Relaxed structures from a DFT study of interstitial Fe inside the layer in free-standing monolayer 2H-MoTe2

They can include metastable forms and reference structures, such as a clean host or a free molecule. Learned potentials proposed many of the starting structures, and made any amorphous part.

A slab (FeMo36Te72, charge +1, net moment 1 μB), relaxed in HSE06:
109
Lattice="21.0747 0 0 -10.5374 18.2512 0 0 0 20" pbc="T T F"
Te -1.756 5.224 8.09
Te -8.649 17.161 8.094
Te 5.136 17.16 8.092
Te 3.539 2.015 8.212
Te 7.039 2.032 8.209
Te 10.521 2.032 8.207
Te 14.022 2.015 8.209
Te 1.759 5.1 8.211
Te 5.27 5.072 8.228
Te 8.78 5.076 8.213
Te 12.291 5.072 8.226
Te 15.803 5.101 8.208
Te -3.526 8.148 8.223
Te 0.013 8.148 8.223
Te 3.523 8.124 8.21
Te 7.029 8.111 8.215
Te 10.532 8.111 8.214
Te 14.039 8.125 8.207
Te 5.264 11.14 8.211
Te 12.297 11.141 8.211
Te -5.264 11.158 8.209
Te -1.756 11.167 8.211
Te 1.751 11.158 8.21
Te 8.781 11.153 8.231
Te -7.002 14.167 8.227
Te -3.503 14.191 8.212
Te -0.01 14.19 8.212
Te 3.489 14.167 8.226
Te 7 14.179 8.214
Te 10.562 14.179 8.214
Te -5.233 17.232 8.226
Te -1.757 17.231 8.209
Te 1.719 17.231 8.224
Te 0.033 2.046 8.277
Te 17.53 2.047 8.276
Te 8.782 17.199 8.279
Mo 7.05 0.01 10.005
Mo 10.511 0.011 10.004
Fe 19.318 1.015 9.993
Mo 5.283 3.022 10.004
Mo 12.278 3.022 10.001
Mo 1.828 3.084 10
Mo 8.781 3.05 10.004
Mo 15.733 3.085 9.997
Mo -1.756 3.414 9.995
Mo -3.484 6.101 9.999
Mo -0.029 6.102 10
Mo 3.502 6.108 10.004
Mo 7.03 6.088 10.006
Mo 10.531 6.088 10.005
Mo 14.06 6.108 10.001
Mo 1.777 9.144 10.006
Mo 5.275 9.123 10.008
Mo 8.781 9.119 10.008
Mo 12.286 9.122 10.006
Mo 15.784 9.144 10.004
Mo -1.756 9.152 10.004
Mo 3.508 12.141 10.007
Mo 14.054 12.141 10.007
Mo -3.51 12.17 10.007
Mo -0.003 12.17 10.007
Mo 6.999 12.165 10.007
Mo 10.562 12.165 10.007
Mo 8.781 15.126 10.003
Mo -8.753 15.226 10.005
Mo -5.247 15.197 10.007
Mo -1.756 15.207 10.007
Mo 1.734 15.197 10.006
Mo 5.24 15.227 10.004
Mo -10.217 18.067 9.999
Mo 6.704 18.067 9.997
Mo -7.025 18.218 10.003
Mo 3.512 18.219 10.001
Te 0.028 2.046 11.717
Te 17.532 2.047 11.714
Te 8.78 17.205 11.718
Te 3.536 2.016 11.793
Te 7.038 2.033 11.801
Te 10.524 2.033 11.8
Te 14.026 2.016 11.79
Te 1.755 5.098 11.791
Te 5.268 5.07 11.782
Te 8.781 5.075 11.797
Te 12.294 5.07 11.779
Te 15.805 5.098 11.789
Te -3.526 8.144 11.781
Te 0.012 8.144 11.783
Te 3.521 8.122 11.802
Te 7.029 8.109 11.8
Te 10.533 8.109 11.799
Te 14.04 8.121 11.8
Te 5.264 11.141 11.804
Te 12.297 11.14 11.803
Te -5.264 11.156 11.803
Te -1.757 11.164 11.801
Te 1.751 11.157 11.804
Te 8.781 11.154 11.784
Te -7.004 14.169 11.786
Te -3.503 14.191 11.802
Te -0.009 14.191 11.802
Te 3.491 14.17 11.785
Te 7.001 14.183 11.795
Te 10.56 14.182 11.796
Te -5.235 17.234 11.785
Te -1.756 17.233 11.802
Te 1.722 17.234 11.783
Te -1.757 5.219 11.906
Te -8.653 17.164 11.91
Te 5.14 17.165 11.909

A slab (FeMo36Te72, net moment 4 μB), relaxed in HSE06:
109
Lattice="21.0747 0 0 -10.5374 18.2512 0 0 0 20" pbc="T T F"
Te -1.757 5.236 8.097
Te -8.638 17.154 8.097
Te 5.138 17.162 8.092
Te 3.534 1.998 8.225
Te 7.036 2.028 8.208
Te 10.526 2.028 8.204
Te 14.029 2.009 8.211
Te 1.741 5.104 8.226
Te 5.26 5.065 8.218
Te 8.777 5.072 8.212
Te 12.293 5.066 8.225
Te 15.804 5.092 8.212
Te -3.524 8.148 8.227
Te 3.517 8.122 8.208
Te 7.024 8.108 8.212
Te 10.531 8.109 8.209
Te 14.039 8.12 8.206
Te 0.009 8.167 8.207
Te 5.263 11.144 8.204
Te 12.296 11.141 8.206
Te -5.264 11.157 8.202
Te -1.757 11.172 8.204
Te 1.75 11.161 8.206
Te 8.777 11.156 8.225
Te -6.999 14.167 8.226
Te -3.497 14.186 8.204
Te -0.009 14.191 8.202
Te 3.487 14.169 8.22
Te 6.998 14.187 8.211
Te 10.555 14.184 8.212
Te -5.216 17.218 8.207
Te -1.753 17.229 8.206
Te 1.721 17.229 8.22
Te 0.029 2.045 8.265
Te 17.549 2.061 8.282
Te 8.802 17.21 8.282
Mo 7.05 -0.001 10
Mo 10.513 0.008 10
Fe 19.318 1.014 10.001
Mo 5.286 3.028 10
Mo 8.784 3.044 10
Mo 12.279 3.017 10
Mo 1.805 3.07 10
Mo 15.735 3.079 10
Mo -1.717 3.42 10
Mo -3.49 6.102 10
Mo 3.509 6.107 10
Mo 7.02 6.082 10
Mo 10.53 6.087 10
Mo 14.058 6.105 10
Mo -0.053 6.155 10
Mo 1.768 9.148 10
Mo 5.271 9.128 10
Mo 8.78 9.118 10
Mo 12.284 9.121 10
Mo 15.782 9.148 10
Mo -1.748 9.165 10
Mo 3.507 12.143 10
Mo 14.057 12.137 10
Mo -3.511 12.169 10
Mo -0.005 12.176 10
Mo 6.996 12.168 10
Mo 10.559 12.165 10
Mo 8.777 15.131 10
Mo -8.753 15.22 10
Mo -5.231 15.197 10
Mo -1.751 15.201 10
Mo 1.73 15.194 10
Mo 5.229 15.221 10
Mo -10.191 18.097 10
Mo 6.698 18.062 10
Mo -6.989 18.171 10
Mo 3.503 18.212 10
Te 0.03 2.045 11.736
Te 17.549 2.061 11.718
Te 8.802 17.21 11.719
Te 3.534 1.998 11.774
Te 7.036 2.028 11.791
Te 10.526 2.028 11.796
Te 14.029 2.009 11.789
Te 1.741 5.104 11.774
Te 5.26 5.066 11.781
Te 8.777 5.072 11.787
Te 12.293 5.066 11.774
Te 15.804 5.092 11.788
Te -3.524 8.149 11.773
Te 3.517 8.122 11.791
Te 7.024 8.108 11.787
Te 10.531 8.109 11.791
Te 14.039 8.12 11.793
Te 0.009 8.167 11.792
Te 5.263 11.144 11.796
Te 12.296 11.141 11.793
Te -5.264 11.157 11.797
Te -1.757 11.172 11.795
Te 1.75 11.161 11.794
Te 8.777 11.156 11.774
Te -6.999 14.167 11.773
Te -3.497 14.186 11.795
Te -0.009 14.191 11.797
Te 3.487 14.169 11.78
Te 6.998 14.187 11.789
Te 10.555 14.184 11.788
Te -5.216 17.218 11.792
Te -1.753 17.229 11.794
Te 1.72 17.229 11.779
Te -1.757 5.236 11.903
Te -8.638 17.154 11.903
Te 5.138 17.162 11.908

A slab (FeMo36Te72, net moment 2 μB), relaxed in HSE06:
109
Lattice="21.0747 0 0 -10.5374 18.2512 0 0 0 20" pbc="T T F"
Te -1.757 5.226 8.107
Te -8.647 17.159 8.108
Te 5.134 17.159 8.107
Te 3.534 2.011 8.214
Te 7.036 2.029 8.209
Te 10.524 2.028 8.206
Te 14.026 2.012 8.212
Te 1.753 5.097 8.214
Te 5.265 5.068 8.225
Te 8.78 5.073 8.213
Te 12.296 5.068 8.226
Te 15.807 5.097 8.21
Te 3.519 8.121 8.209
Te 7.027 8.11 8.214
Te 10.533 8.11 8.211
Te 14.042 8.122 8.208
Te -3.523 8.152 8.22
Te 0.011 8.152 8.218
Te 5.263 11.142 8.208
Te 12.299 11.142 8.209
Te -5.262 11.158 8.204
Te -1.756 11.168 8.208
Te 1.749 11.157 8.207
Te 8.781 11.157 8.228
Te -6.996 14.166 8.221
Te -3.5 14.188 8.208
Te -0.013 14.188 8.206
Te 3.482 14.165 8.221
Te 6.999 14.183 8.214
Te 10.561 14.183 8.212
Te -5.229 17.226 8.218
Te -1.757 17.229 8.206
Te 1.715 17.226 8.22
Te 0.031 2.046 8.276
Te 17.529 2.046 8.278
Te 8.781 17.199 8.279
Mo 7.05 0.004 10.002
Mo 10.51 0.005 10.001
Fe 19.317 1.014 9.995
Mo 5.283 3.023 10.001
Mo 8.782 3.046 10.001
Mo 12.277 3.02 10
Mo 1.821 3.079 10
Mo 15.737 3.082 9.999
Mo -1.756 3.39 9.998
Mo -3.486 6.119 9.999
Mo -0.03 6.123 10
Mo 3.503 6.106 10.002
Mo 7.027 6.085 10.002
Mo 10.533 6.087 10.002
Mo 14.061 6.107 10
Mo 1.772 9.146 10.002
Mo 5.272 9.124 10.003
Mo 8.782 9.12 10.003
Mo 12.288 9.122 10.002
Mo 15.788 9.149 10.001
Mo -1.755 9.158 10.001
Mo 3.503 12.141 10.003
Mo 14.061 12.14 10.002
Mo -3.51 12.169 10.002
Mo -0.005 12.171 10.003
Mo 6.998 12.164 10.002
Mo 10.563 12.166 10.002
Mo 8.781 15.13 10.001
Mo -8.738 15.214 10.001
Mo -5.24 15.195 10.002
Mo -1.755 15.203 10.002
Mo 1.726 15.192 10.002
Mo 5.222 15.215 10.001
Mo -10.236 18.078 9.999
Mo 6.722 18.077 9.999
Mo -7.006 18.206 10.001
Mo 3.494 18.208 10
Te 0.029 2.045 11.721
Te 17.53 2.046 11.718
Te 8.78 17.201 11.719
Te 3.533 2.012 11.787
Te 7.036 2.029 11.795
Te 10.525 2.029 11.796
Te 14.028 2.012 11.787
Te 1.752 5.095 11.787
Te 5.265 5.067 11.778
Te 8.781 5.073 11.791
Te 12.297 5.068 11.775
Te 15.808 5.095 11.788
Te 3.519 8.121 11.795
Te 7.028 8.109 11.791
Te 10.534 8.109 11.793
Te 14.043 8.121 11.794
Te -3.523 8.15 11.781
Te 0.01 8.151 11.785
Te 5.263 11.142 11.797
Te 12.299 11.142 11.795
Te -5.262 11.157 11.8
Te -1.757 11.167 11.797
Te 1.749 11.157 11.798
Te 8.781 11.157 11.777
Te -6.997 14.167 11.782
Te -3.501 14.188 11.797
Te -0.012 14.188 11.799
Te 3.483 14.166 11.783
Te 7 14.184 11.789
Te 10.561 14.185 11.791
Te -5.229 17.227 11.785
Te -1.757 17.23 11.797
Te 1.716 17.227 11.783
Te -1.757 5.224 11.892
Te -8.648 17.16 11.893
Te 5.134 17.16 11.893

A slab (FeMo36Te72, charge -1, net moment 3 μB), relaxed in r2SCAN+rVV10:
109
Lattice="21.2375 0 0 -10.6187 18.3922 0 0 0 20" pbc="T T F"
Te -1.77 5.273 8.091
Te -8.714 17.289 8.089
Te 5.179 17.29 8.089
Te 3.551 2.008 8.216
Te 7.087 2.038 8.202
Te 10.613 2.038 8.201
Te 14.149 2.01 8.213
Te 1.754 5.132 8.215
Te 5.3 5.099 8.214
Te 8.849 5.106 8.207
Te 12.398 5.098 8.216
Te 15.943 5.13 8.213
Te -3.547 8.221 8.212
Te 0.009 8.223 8.21
Te 3.545 8.18 8.202
Te 7.081 8.168 8.205
Te 10.617 8.168 8.204
Te 14.154 8.18 8.202
Te -5.303 11.245 8.196
Te 1.765 11.246 8.196
Te 5.308 11.231 8.199
Te 8.849 11.244 8.219
Te 12.391 11.23 8.2
Te -1.769 11.26 8.195
Te -7.051 14.279 8.217
Te -3.525 14.295 8.194
Te -0.012 14.296 8.194
Te 3.514 14.279 8.215
Te 7.06 14.304 8.204
Te 10.639 14.302 8.203
Te -5.263 17.349 8.204
Te -1.768 17.357 8.196
Te 1.728 17.351 8.206
Te 0.008 2.059 8.279
Te 17.694 2.059 8.282
Te 8.852 17.364 8.288
Fe 19.468 1.015 9.999
Mo 5.322 3.044 9.999
Mo 12.378 3.041 9.999
Mo 1.818 3.093 10
Mo 8.851 3.06 9.999
Mo 15.879 3.093 10
Mo -1.766 3.439 10.001
Mo 3.535 6.149 9.999
Mo 7.077 6.127 9.999
Mo 10.621 6.127 9.999
Mo 14.166 6.149 9.999
Mo -3.492 6.179 10
Mo -0.05 6.184 10
Mo -1.768 9.243 9.999
Mo 1.787 9.221 9.999
Mo 5.314 9.195 9.999
Mo 8.85 9.188 9.999
Mo 12.384 9.194 9.999
Mo 15.911 9.222 9.999
Mo 3.533 12.235 9.998
Mo 14.168 12.234 9.999
Mo -3.534 12.265 9.998
Mo -0.004 12.267 9.998
Mo 7.056 12.264 9.999
Mo 10.642 12.264 9.999
Mo -8.811 15.342 9.999
Mo -5.27 15.309 9.998
Mo -1.768 15.315 9.998
Mo 1.734 15.308 9.998
Mo 5.269 15.343 9.999
Mo 8.85 15.256 10
Mo -10.284 18.226 10.001
Mo 6.75 18.223 10.001
Mo -7.055 18.305 9.999
Mo 3.522 18.312 9.999
Mo -3.513 18.385 9.998
Mo -0.026 18.386 9.998
Te 0.009 2.059 11.721
Te 17.692 2.06 11.72
Te 8.852 17.364 11.712
Te 3.552 2.008 11.783
Te 7.087 2.037 11.795
Te 10.613 2.038 11.796
Te 14.148 2.01 11.786
Te 1.755 5.132 11.785
Te 5.301 5.099 11.783
Te 8.849 5.106 11.79
Te 12.398 5.099 11.782
Te 15.943 5.13 11.786
Te -3.547 8.222 11.786
Te 0.009 8.224 11.788
Te 3.545 8.18 11.796
Te 7.081 8.168 11.792
Te 10.617 8.168 11.793
Te 14.153 8.18 11.796
Te -5.303 11.246 11.801
Te 1.765 11.246 11.8
Te 5.307 11.231 11.798
Te 8.849 11.244 11.779
Te 12.392 11.23 11.798
Te -1.769 11.26 11.802
Te -7.051 14.278 11.78
Te -3.524 14.295 11.802
Te -0.012 14.296 11.803
Te 3.513 14.278 11.782
Te 7.06 14.303 11.795
Te 10.639 14.302 11.796
Te -5.262 17.349 11.793
Te -1.768 17.357 11.8
Te 1.727 17.351 11.791
Te -1.77 5.275 11.909
Te -8.713 17.287 11.91
Te 5.176 17.288 11.911

A slab (FeMo36Te72, charge -1, net moment 5 μB), relaxed in r2SCAN+rVV10:
109
Lattice="21.2375 0 0 -10.6187 18.3922 0 0 0 20" pbc="T T F"
Te -1.766 5.276 8.079
Te -8.703 17.289 8.08
Te 5.169 17.289 8.08
Te 3.554 2.016 8.215
Te 7.089 2.046 8.199
Te 10.615 2.046 8.199
Te 14.151 2.016 8.215
Te 1.754 5.135 8.214
Te 5.303 5.105 8.213
Te 8.852 5.113 8.204
Te 12.402 5.106 8.212
Te 15.951 5.135 8.214
Te -3.543 8.224 8.207
Te 0.011 8.224 8.208
Te 3.547 8.182 8.199
Te 7.084 8.176 8.205
Te 10.621 8.176 8.204
Te 14.158 8.183 8.198
Te -5.298 11.247 8.195
Te 1.766 11.247 8.196
Te 5.31 11.236 8.2
Te 12.395 11.236 8.199
Te -1.766 11.261 8.19
Te 8.852 11.253 8.214
Te -7.039 14.278 8.209
Te -3.52 14.298 8.19
Te -0.012 14.298 8.191
Te 3.505 14.277 8.209
Te 7.052 14.312 8.217
Te 10.652 14.312 8.215
Te -5.261 17.355 8.209
Te -1.766 17.363 8.196
Te 1.729 17.355 8.209
Te 0.008 2.048 8.285
Te 17.696 2.047 8.285
Te 8.852 17.367 8.286
Mo 7.11 0.004 9.996
Mo 10.595 0.004 9.996
Fe 19.471 1.023 10.003
Mo 1.822 3.096 10
Mo 5.325 3.05 9.997
Mo 8.852 3.068 9.996
Mo 12.379 3.051 9.997
Mo 15.882 3.097 10
Mo -1.767 3.466 10.001
Mo 7.081 6.132 9.996
Mo 10.624 6.132 9.996
Mo -3.482 6.184 9.998
Mo -0.052 6.184 9.998
Mo 3.534 6.152 9.997
Mo 14.17 6.152 9.997
Mo -5.32 9.221 9.996
Mo -1.766 9.245 9.996
Mo 1.788 9.221 9.996
Mo 5.313 9.198 9.997
Mo 8.853 9.2 9.997
Mo 12.392 9.198 9.996
Mo -7.063 12.24 9.996
Mo 3.531 12.239 9.997
Mo -3.527 12.269 9.995
Mo -0.006 12.269 9.995
Mo 7.062 12.26 9.999
Mo 10.643 12.261 9.999
Mo -5.265 15.306 9.997
Mo -1.766 15.319 9.996
Mo 1.733 15.305 9.997
Mo 8.853 15.272 10.002
Mo -8.774 15.351 10
Mo 5.24 15.351 10
Mo -10.27 18.194 10.003
Mo 6.736 18.194 10.003
Mo -7.059 18.321 9.999
Mo 3.526 18.321 9.999
Te 0.009 2.049 11.719
Te 17.695 2.049 11.719
Te 8.852 17.366 11.72
Te 3.556 2.017 11.783
Te 7.091 2.045 11.795
Te 10.614 2.046 11.795
Te 14.148 2.017 11.783
Te 1.754 5.137 11.783
Te 5.304 5.106 11.781
Te 8.852 5.112 11.788
Te 12.401 5.106 11.781
Te 15.95 5.137 11.783
Te -3.544 8.226 11.785
Te 0.011 8.226 11.785
Te 3.546 8.183 11.795
Te 7.084 8.175 11.789
Te 10.621 8.175 11.789
Te 14.159 8.183 11.794
Te -5.297 11.247 11.796
Te 1.764 11.246 11.796
Te 5.308 11.235 11.796
Te 12.397 11.235 11.795
Te -1.766 11.261 11.8
Te 8.853 11.251 11.783
Te -7.036 14.276 11.786
Te -3.519 14.297 11.801
Te -0.014 14.297 11.801
Te 3.503 14.275 11.787
Te 7.05 14.31 11.784
Te 10.654 14.31 11.785
Te -5.259 17.354 11.786
Te -1.766 17.362 11.796
Te 1.726 17.354 11.786
Te -1.767 5.28 11.919
Te -8.699 17.288 11.921
Te 5.166 17.288 11.921

A slab (FeMo36Te72, charge -1, net moment 3 μB), relaxed in r2SCAN+rVV10:
109
Lattice="21.2375 0 0 -10.6187 18.3922 0 0 0 20" pbc="T T F"
Te -1.766 5.292 8.11
Te 1.786 5.272 8.128
Te -5.215 17.31 8.125
Te 5.178 17.274 8.106
Te 7.074 2.024 8.214
Te 10.625 2.037 8.2
Te 14.185 2.021 8.21
Te 0.044 2.242 8.183
Te 5.295 5.107 8.211
Te 8.845 5.095 8.213
Te 12.402 5.092 8.219
Te 15.956 5.092 8.207
Te -3.555 8.215 8.211
Te 0.009 8.246 8.206
Te 3.559 8.22 8.202
Te 7.084 8.164 8.206
Te 10.621 8.158 8.201
Te 14.159 8.162 8.205
Te -5.304 11.237 8.188
Te 5.299 11.229 8.189
Te 8.84 11.222 8.216
Te 12.397 11.225 8.22
Te -1.769 11.254 8.196
Te 1.761 11.253 8.195
Te -7.053 14.286 8.21
Te -3.521 14.282 8.21
Te -0.007 14.293 8.191
Te 3.498 14.26 8.198
Te 7.028 14.268 8.213
Te 10.618 14.261 8.179
Te -8.817 17.311 8.243
Te 8.806 17.263 8.219
Te -1.754 17.354 8.205
Te 1.747 17.352 8.215
Te 3.502 2.002 8.292
Te 17.8 1.967 8.308
Mo 10.614 0.001 10
Fe 1.356 0.814 10
Mo 19.818 0.854 10
Mo 8.859 3.046 10
Mo 12.404 3.034 10
Mo 5.317 3.065 10
Mo 15.944 3.054 10
Mo -1.701 3.447 10
Mo 1.78 3.383 10
Mo 7.069 6.126 10
Mo 10.621 6.12 10
Mo 14.189 6.118 10
Mo -3.526 6.167 10
Mo 0.008 6.208 10
Mo 3.528 6.192 10
Mo -1.772 9.232 10
Mo 1.785 9.237 10
Mo 5.322 9.212 10
Mo 8.854 9.172 10
Mo 12.388 9.166 10
Mo 15.913 9.214 10
Mo -7.038 12.239 10
Mo -3.537 12.237 10
Mo 3.528 12.233 10
Mo 7.036 12.228 10
Mo 10.614 12.248 10
Mo -0.004 12.267 10
Mo 8.845 15.188 10
Mo 12.374 15.204 10
Mo -5.263 15.334 10
Mo -1.749 15.308 10
Mo 1.747 15.292 10
Mo 5.222 15.31 10
Mo 6.828 18.108 10
Mo -6.876 18.209 10
Mo -3.526 18.347 10
Mo 3.538 18.356 10
Te 3.502 2.002 11.709
Te 17.8 1.967 11.692
Te 7.074 2.024 11.787
Te 10.625 2.037 11.8
Te 14.185 2.02 11.791
Te 0.044 2.242 11.817
Te 5.295 5.107 11.789
Te 8.845 5.095 11.787
Te 12.402 5.092 11.781
Te 15.956 5.092 11.793
Te -3.555 8.215 11.79
Te 0.009 8.246 11.794
Te 3.559 8.219 11.798
Te 7.084 8.164 11.794
Te 10.621 8.158 11.799
Te 14.159 8.162 11.795
Te -5.304 11.237 11.812
Te 5.299 11.229 11.811
Te 8.84 11.222 11.784
Te 12.397 11.225 11.78
Te -1.769 11.253 11.804
Te 1.761 11.253 11.806
Te -7.054 14.286 11.791
Te -3.521 14.281 11.79
Te -0.007 14.293 11.809
Te 3.498 14.26 11.803
Te 7.028 14.268 11.787
Te 10.617 14.261 11.821
Te -8.818 17.312 11.757
Te 8.806 17.263 11.781
Te -1.754 17.354 11.796
Te 1.747 17.352 11.785
Te -1.766 5.292 11.89
Te 1.786 5.272 11.872
Te -5.215 17.31 11.875
Te 5.179 17.275 11.894

A slab (FeMo36Te72, charge -1, net moment 5 μB), relaxed in r2SCAN+rVV10:
109
Lattice="21.2375 0 0 -10.6187 18.3922 0 0 0 20" pbc="T T F"
Te -1.761 5.279 8.11
Te 1.788 5.259 8.128
Te -6.991 14.262 8.144
Te -5.197 17.306 8.127
Te 5.149 17.269 8.109
Te 7.082 2.024 8.213
Te 10.627 2.041 8.202
Te 14.183 2.017 8.213
Te 0.048 2.218 8.186
Te 5.304 5.112 8.213
Te 8.851 5.102 8.211
Te 12.404 5.098 8.216
Te 15.958 5.091 8.212
Te -3.55 8.208 8.206
Te 0.01 8.236 8.21
Te 3.56 8.212 8.2
Te 7.091 8.17 8.2
Te 10.624 8.175 8.211
Te 14.159 8.164 8.201
Te -5.299 11.229 8.2
Te -1.765 11.246 8.191
Te 1.758 11.244 8.19
Te 5.299 11.224 8.203
Te 8.845 11.246 8.21
Te 12.399 11.244 8.21
Te 6.97 14.249 8.154
Te -3.505 14.279 8.21
Te -0.008 14.284 8.19
Te 3.479 14.257 8.2
Te -8.77 17.3 8.232
Te 1.731 17.349 8.207
Te 8.748 17.259 8.209
Te -1.746 17.353 8.198
Te 3.515 2.008 8.284
Te 17.797 1.961 8.305
Te 10.616 14.342 8.262
Mo 10.612 0 10
Fe 1.355 0.787 9.995
Mo 19.805 0.833 9.999
Mo 12.405 3.041 9.999
Mo 5.325 3.068 9.998
Mo 8.861 3.053 9.999
Mo 15.947 3.05 10
Mo -1.7 3.428 9.999
Mo 1.785 3.366 9.998
Mo 7.08 6.136 9.999
Mo 10.626 6.126 9.999
Mo 14.186 6.125 9.999
Mo -3.513 6.166 9.999
Mo 0.012 6.192 9.999
Mo 3.528 6.186 9.999
Mo -1.774 9.229 9.999
Mo 1.789 9.232 9.999
Mo 5.327 9.196 9.999
Mo 8.845 9.196 9.999
Mo 12.403 9.191 9.999
Mo 15.917 9.197 9.999
Mo -3.521 12.237 9.999
Mo 3.513 12.231 10
Mo 10.622 12.241 9.999
Mo -7.044 12.261 9.999
Mo -0.004 12.255 10
Mo 7.045 12.255 10
Mo -8.672 15.199 9.998
Mo 8.665 15.196 10
Mo -5.26 15.314 9.998
Mo -1.74 15.31 9.999
Mo 1.733 15.296 10
Mo 5.216 15.291 10
Mo 6.79 18.121 10
Mo -6.846 18.226 9.997
Mo -3.508 18.343 9.999
Mo 3.51 18.341 10
Te 3.515 2.007 11.711
Te 17.797 1.962 11.694
Te 10.618 14.342 11.736
Te 7.081 2.024 11.784
Te 10.626 2.042 11.797
Te 14.183 2.017 11.787
Te 0.048 2.218 11.811
Te 5.304 5.111 11.785
Te 8.851 5.102 11.787
Te 12.404 5.098 11.783
Te 15.958 5.092 11.787
Te -3.55 8.208 11.792
Te 0.01 8.236 11.789
Te 3.56 8.211 11.799
Te 7.091 8.17 11.799
Te 10.624 8.175 11.788
Te 14.159 8.165 11.798
Te -5.3 11.23 11.798
Te -1.765 11.246 11.808
Te 1.758 11.243 11.809
Te 5.299 11.224 11.797
Te 8.846 11.246 11.788
Te 12.4 11.245 11.787
Te 6.97 14.249 11.846
Te -3.506 14.28 11.788
Te -0.009 14.284 11.809
Te 3.479 14.257 11.8
Te -8.772 17.301 11.76
Te 1.731 17.349 11.793
Te 8.748 17.259 11.79
Te -1.747 17.353 11.8
Te -1.761 5.279 11.888
Te 1.789 5.258 11.87
Te -6.992 14.263 11.852
Te -5.198 17.306 11.869
Te 5.149 17.269 11.891

A slab (FeMo36Te72, charge -1, net moment 3 μB), relaxed in HSE06:
109
Lattice="21.0747 0 0 -10.5374 18.2512 0 0 0 20" pbc="T T F"
Te -1.756 5.254 8.102
Te -8.642 17.151 8.093
Te 5.131 17.153 8.093
Te 3.529 1.984 8.233
Te 7.034 2.02 8.206
Te 10.529 2.021 8.206
Te 14.034 1.986 8.232
Te 1.743 5.106 8.22
Te 5.258 5.058 8.223
Te 8.781 5.064 8.219
Te 12.304 5.058 8.223
Te 15.819 5.104 8.219
Te 3.519 8.122 8.212
Te 7.026 8.103 8.212
Te 10.536 8.103 8.211
Te 14.043 8.122 8.211
Te -3.521 8.171 8.215
Te 0.009 8.172 8.214
Te 5.265 11.142 8.204
Te 12.297 11.142 8.204
Te -5.264 11.162 8.203
Te -1.756 11.179 8.205
Te 1.752 11.162 8.203
Te 8.781 11.154 8.233
Te -7 14.17 8.233
Te -3.498 14.184 8.2
Te -0.014 14.185 8.2
Te 3.488 14.17 8.232
Te 7.005 14.184 8.205
Te 10.557 14.184 8.205
Te -5.215 17.21 8.203
Te -1.756 17.223 8.212
Te 1.704 17.211 8.204
Te 0.018 2.062 8.285
Te 17.546 2.062 8.286
Te 8.783 17.213 8.302
Fe 19.319 1.006 10.001
Mo 5.291 3.018 10
Mo 8.782 3.029 10
Mo 12.273 3.017 10
Mo 1.81 3.087 10
Mo 15.752 3.086 10
Mo -1.755 3.429 10
Mo 3.507 6.108 10
Mo 7.02 6.079 10
Mo 10.541 6.08 10
Mo 14.056 6.107 10
Mo -3.47 6.154 10
Mo -0.045 6.157 10
Mo 5.277 9.127 10
Mo 8.781 9.11 10
Mo 12.285 9.126 10
Mo -5.285 9.156 10
Mo -1.756 9.178 10
Mo 1.772 9.157 10
Mo 3.506 12.135 10
Mo 14.057 12.134 10
Mo -3.511 12.176 10
Mo -0.002 12.176 10
Mo 6.994 12.17 10
Mo 10.569 12.169 10
Mo 8.781 15.11 10
Mo -8.759 15.221 10
Mo -5.221 15.196 10
Mo -1.756 15.189 10
Mo 1.71 15.196 10
Mo 5.246 15.221 10
Mo -10.183 18.094 10
Mo -6.985 18.14 10
Mo 3.475 18.144 10
Mo 6.673 18.093 10
Mo -3.493 18.246 10
Mo -0.019 18.247 10
Te 0.018 2.062 11.715
Te 17.545 2.062 11.714
Te 8.783 17.213 11.698
Te 3.529 1.984 11.767
Te 7.034 2.02 11.794
Te 10.529 2.021 11.794
Te 14.034 1.986 11.768
Te 1.743 5.106 11.781
Te 5.258 5.058 11.777
Te 8.781 5.064 11.781
Te 12.304 5.058 11.776
Te 15.819 5.104 11.781
Te 3.519 8.122 11.788
Te 7.026 8.103 11.788
Te 10.536 8.103 11.788
Te 14.043 8.122 11.788
Te -3.521 8.171 11.784
Te 0.009 8.172 11.786
Te 5.265 11.142 11.796
Te 12.297 11.142 11.795
Te -5.264 11.162 11.797
Te -1.756 11.179 11.795
Te 1.752 11.162 11.797
Te 8.781 11.154 11.767
Te -7 14.17 11.767
Te -3.498 14.184 11.8
Te -0.014 14.185 11.8
Te 3.488 14.17 11.768
Te 7.005 14.184 11.795
Te 10.557 14.184 11.795
Te -5.215 17.21 11.797
Te -1.756 17.223 11.788
Te 1.704 17.211 11.796
Te -1.756 5.254 11.898
Te -8.642 17.151 11.907
Te 5.13 17.152 11.907
